Relaxed structures from a DFT study of a free-standing 0.47 nm thick (100) film of Mo (Im-3m); 3 atomic layers

They can include metastable forms, forms that only their symmetry keeps from distorting, and reference structures, such as a clean host or a free molecule. Many lattices were held, and may come from another functional.

A film (3 Mo atoms), relaxed in PBEsol:
3
Lattice="3.1541 0 0 0 3.1541 0 0 0 18.2" pbc="T T F"
Mo 0 0 7.682
Mo 1.577 1.577 9.1
Mo 0 0 10.518

A film (3 Mo atoms), relaxed in r2SCAN:
3
Lattice="3.1541 0 0 0 3.1541 0 0 0 18.2" pbc="T T F"
Mo 0 0 7.673
Mo 1.577 1.577 9.1
Mo 0 0 10.527

A film (3 Mo atoms, net moment 2.1 μB), relaxed in r2SCAN:
3
Lattice="3.1541 0 0 0 3.1541 0 0 0 18.2" pbc="T T F"
Mo 0 0 7.669
Mo 1.577 1.577 9.1
Mo 0 0 10.531
